Relaxed surfaces of C9Zr6Sc4F2K (R-3m)

Miller indices refer to the conventional cell with roughly a = 3.3 Å, c = 90.3 Å. A slab's termination, or an adsorbate's site, needn't be the most stable one. Unless it was free, the lattice is the bulk crystal's, which may come from another functional.

A (0001) slab (18 C, 4 F, 2 K, 8 Sc and 12 Zr atoms), relaxed in r2SCAN+rVV10:
44
Lattice="3.3257 0 0 0 5.7603 0 0 0 46.1666" pbc="T T F"
K 0 0.075 7.873
F 1.663 4.9 9.568
F 0 1.856 9.67
Sc 0 3.821 11.031
Sc 1.663 0.971 11.05
C 1.663 2.889 12.148
C 0 5.747 12.16
Sc 0 1.919 13.561
Sc 1.663 4.798 13.551
C 1.663 0.96 14.974
C 0 3.837 14.976
Zr 1.663 2.878 16.257
Zr 0 5.759 16.255
C 0 1.92 17.66
C 1.663 4.8 17.66
Zr 1.663 0.959 19.002
Zr 0 3.84 19.002
C 0 0 20.367
C 1.663 2.88 20.367
Zr 0 1.92 21.725
Zr 1.663 4.8 21.725
C 1.663 0.96 23.083
C 0 3.84 23.083
Zr 0 0 24.442
Zr 1.663 2.881 24.442
C 0 1.92 25.8
C 1.663 4.801 25.8
Zr 1.663 0.961 27.164
Zr 0 3.841 27.164
C 0 0 28.507
C 1.663 2.881 28.507
Zr 0 1.921 29.912
Zr 1.663 4.802 29.91
C 1.663 0.96 31.193
C 0 3.843 31.191
Sc 0 0.001 32.605
Sc 1.663 2.882 32.616
C 0 1.933 34.006
C 1.663 4.792 34.019
Sc 1.663 0.949 35.117
Sc 0 3.86 35.135
F 0 0.064 36.496
F 1.663 2.781 36.598
K 0 1.845 38.294

A (1 0 -1 22) slab (45 C, 10 F, 5 K, 20 Sc and 30 Zr atoms), relaxed in r2SCAN+rVV10:
110
Lattice="3.3257 0 0 0 37.1869 0 0 0 25.6389" pbc="T T F"
K 0 24.517 7.576
F 1.663 26.745 7.862
F 1.663 22.609 8.034
C 1.663 9.335 8.144
C 1.663 12.608 8.12
Zr 0 14.324 8.137
C 1.663 15.854 8.113
Sc 0 17.64 8.099
C 1.663 19.261 8.111
Sc 0 28.611 8.076
Zr 0 1.082 8.244
C 1.663 2.755 8.18
Zr 0 4.387 8.229
C 1.663 6.042 8.167
Zr 0 7.688 8.207
Zr 0 10.994 8.176
Sc 0 20.705 8.174
C 1.663 29.928 8.166
Sc 0 31.748 8.215
C 1.663 33.387 8.207
C 1.663 36.673 8.196
Zr 0 34.948 8.259
F 0 24.289 10.188
C 0 21.037 10.342
K 1.663 26.181 10.318
F 0 28.203 10.254
C 0 11.016 10.436
C 0 14.318 10.413
Zr 1.663 16.029 10.404
C 0 17.602 10.447
Sc 1.663 19.305 10.411
Sc 1.663 30.214 10.36
C 0 1.094 10.489
Zr 1.663 2.729 10.543
C 0 4.398 10.482
Zr 1.663 6.042 10.513
C 0 7.705 10.462
Zr 1.663 9.358 10.484
Zr 1.663 12.681 10.452
Sc 1.663 22.448 10.471
C 0 31.56 10.538
Sc 1.663 33.342 10.538
C 0 34.974 10.493
Zr 1.663 36.593 10.575
Zr 0 17.699 12.729
Sc 0 20.982 12.735
C 1.663 22.749 12.677
F 1.663 29.888 12.749
Sc 0 31.836 12.716
C 1.663 6.07 12.845
Zr 0 7.718 12.835
C 1.663 9.378 12.819
Zr 0 11.038 12.804
C 1.663 12.686 12.794
Zr 0 14.363 12.766
C 1.663 15.987 12.786
C 1.663 19.299 12.791
K 0 27.971 12.819
C 1.663 36.643 12.848
Zr 0 1.057 12.909
C 1.663 2.768 12.853
Zr 0 4.392 12.872
Sc 0 24.106 12.923
F 1.663 26.054 12.89
Sc 0 34.961 12.904
C 1.663 33.193 12.962
Zr 1.663 12.713 15.126
Zr 1.663 16.026 15.096
C 0 17.662 15.15
Zr 1.663 19.349 15.064
C 0 20.968 15.146
Sc 1.663 22.6 15.101
C 0 24.382 15.101
C 0 1.154 15.192
Zr 1.663 2.727 15.235
C 0 4.437 15.226
Zr 1.663 6.074 15.187
C 0 7.739 15.203
Zr 1.663 9.397 15.155
C 0 11.05 15.177
C 0 14.358 15.157
Sc 1.663 33.494 15.168
Sc 1.663 36.637 15.228
Sc 1.663 25.728 15.278
K 1.663 29.761 15.321
C 0 34.905 15.297
F 0 27.739 15.385
F 0 31.653 15.45
Zr 0 11.068 17.432
Zr 0 14.368 17.41
Zr 0 17.673 17.394
C 1.663 19.27 17.443
Zr 0 20.995 17.38
C 1.663 22.555 17.431
Sc 0 24.194 17.423
Sc 0 1.115 17.54
C 1.663 2.901 17.526
Zr 0 4.432 17.502
C 1.663 6.148 17.519
Zr 0 7.761 17.463
C 1.663 9.421 17.495
C 1.663 12.713 17.472
C 1.663 16 17.459
C 1.663 26.014 17.472
Sc 0 35.238 17.465
C 1.663 36.682 17.528
Sc 0 27.331 17.563
F 1.663 33.333 17.605
F 1.663 29.197 17.777
K 0 31.426 18.063

A (1 0 -1 10) slab (36 C, 8 F, 4 K, 16 Sc and 24 Zr atoms), relaxed in r2SCAN+rVV10 with the first 54 atoms held:
88
Lattice="3.3257 0 0 0 32.077 0 0 0 30.9353" pbc="T T F"
C 0 25.747 12.054
Sc 0 18.907 12.188
C 1.663 2.307 12.364
C 0 11.033 12.645
Zr 1.663 27.324 12.566
C 1.663 20.182 12.794
Zr 0 3.891 12.873
C 0 28.908 13.075
Sc 1.663 12.308 13.252
Sc 0 21.852 13.276
C 1.663 5.468 13.385
Zr 1.663 30.495 13.584
F 0 14.148 13.68
C 1.663 23.465 13.776
Zr 0 7.086 13.883
C 0 0 14.094
K 1.663 16.038 14.094
Zr 0 24.991 14.304
C 1.663 8.612 14.411
F 0 17.929 14.507
Zr 1.663 1.582 14.603
C 1.663 26.609 14.803
Sc 0 10.225 14.911
Sc 1.663 19.769 14.936
C 0 3.169 15.112
Zr 0 28.186 15.314
C 1.663 11.895 15.393
C 0 21.044 15.542
Zr 1.663 4.753 15.621
C 1.663 29.77 15.823
Sc 0 13.17 16
Sc 1.663 22.714 16.024
C 0 6.33 16.133
Zr 0 31.357 16.332
F 1.663 15.01 16.428
C 0 24.327 16.525
Zr 1.663 7.948 16.631
C 1.663 0.862 16.842
K 0 16.901 16.842
Zr 1.663 25.853 17.052
C 0 9.474 17.159
F 1.663 18.791 17.255
Zr 0 2.444 17.352
C 0 27.471 17.551
Sc 1.663 11.087 17.659
Sc 0 20.631 17.684
C 1.663 4.031 17.86
C 0 12.757 18.142
Zr 1.663 29.048 18.062
C 1.663 21.906 18.29
Zr 0 5.615 18.369
C 0 30.632 18.572
Sc 1.663 14.032 18.748
C 1.663 7.192 18.881
Sc 0 20.365 8.003
C 1.663 21.7 8.336
Zr 0 23.324 8.93
C 1.663 24.887 9.359
F 0 16.226 9.547
Sc 1.663 17.771 9.752
C 0 19.19 9.925
Zr 0 26.447 9.916
K 0 13.723 10.138
C 1.663 28.055 10.357
Sc 1.663 21.031 10.573
Zr 0 29.61 10.917
C 0 22.582 11.003
C 1.663 31.216 11.372
Zr 1.663 24.132 11.605
F 1.663 17.287 11.802
Zr 0 0.698 11.927
Zr 1.663 0.164 19.008
F 0 15.652 19.134
Zr 0 8.807 19.33
C 0 1.723 19.563
C 1.663 10.357 19.932
Zr 1.663 3.329 20.019
Sc 0 11.908 20.362
C 0 4.884 20.579
K 1.663 19.216 20.798
Zr 1.663 6.492 21.02
C 1.663 13.749 21.01
Sc 0 15.168 21.183
F 1.663 16.713 21.388
C 0 8.052 21.576
Zr 1.663 9.615 22.005
C 0 11.239 22.599
Sc 1.663 12.574 22.932
